Relaxed crystal structures

BaZnBi2 (I4/mmm), relaxed in r2SCAN+rVV10:
{"group": "I4/mmm", "cell": {"a": 4.608, "c": 23.812}, "sites": [["Ba", "4e", 0, 0, 0.1196], ["Zn", "4d", 0, 0.5, 0.25], ["Bi", "4c", 0, 0.5, 0], ["Bi", "4e", 0, 0, 0.3197]]}

BaZnBi2 (I4/mmm), relaxed in PBEsol:
{"group": "I4/mmm", "cell": {"a": 4.604, "c": 23.174}, "sites": [["Ba", "4e", 0, 0, 0.1224], ["Zn", "4d", 0, 0.5, 0.25], ["Bi", "4c", 0, 0.5, 0], ["Bi", "4e", 0, 0, 0.3217]]}

BaRhBi2 (Cmcm), relaxed in r2SCAN+rVV10:
{"group": "Cmcm", "cell": {"a": 4.967, "b": 19.114, "c": 4.981}, "sites": [["Ba", "4c", 0, 0.1079, 0.25], ["Rh", "4c", 0, 0.3117, 0.25], ["Bi", "4c", 0, 0.4503, 0.25], ["Bi", "4c", 0, 0.7496, 0.25]]}

SrInBi2 (P4/mmm), relaxed in r2SCAN+rVV10:
{"group": "P4/mmm", "cell": {"a": 5.02, "c": 4.86}, "sites": [["Sr", "1a", 0, 0, 0], ["In", "1c", 0.5, 0.5, 0], ["Bi", "2e", 0, 0.5, 0.5]]}

SrInBi2 (P4/nmm), relaxed in r2SCAN+rVV10:
{"group": "P4/nmm", "origin": 2, "cell": {"a": 4.943, "c": 10.387}, "sites": [["Sr", "2c", 0.25, 0.25, 0.2334], ["In", "2b", 0.75, 0.25, 0.5], ["Bi", "2a", 0.75, 0.25, 0], ["Bi", "2c", 0.25, 0.25, 0.6857]]}

SrCdBi2 (P4/nmm), relaxed in r2SCAN+rVV10:
{"group": "P4/nmm", "origin": 2, "cell": {"a": 4.617, "c": 11.63}, "sites": [["Sr", "2c", 0.25, 0.25, 0.2295], ["Cd", "2b", 0.75, 0.25, 0.5], ["Bi", "2a", 0.75, 0.25, 0], ["Bi", "2c", 0.25, 0.25, 0.6695]]}

RbAuBi2 (P2/m), relaxed in r2SCAN+rVV10:
{"group": "P2/m", "cell": {"a": 5.189, "b": 4.396, "c": 6.472, "beta": 110.47}, "sites": [["Rb", "1a", 0, 0, 0], ["Au", "1g", 0.5, 0, 0.5], ["Bi", "2n", 0.2937, 0.5, 0.6645]]}

RbAuBi2 (Cmcm), relaxed in r2SCAN+rVV10:
{"group": "Cmcm", "cell": {"a": 4.342, "b": 13.163, "c": 9.711}, "sites": [["Rb", "4c", 0, 0.5626, 0.25], ["Au", "4c", 0, 0.3002, 0.25], ["Bi", "8f", 0, 0.8283, 0.0585]]}
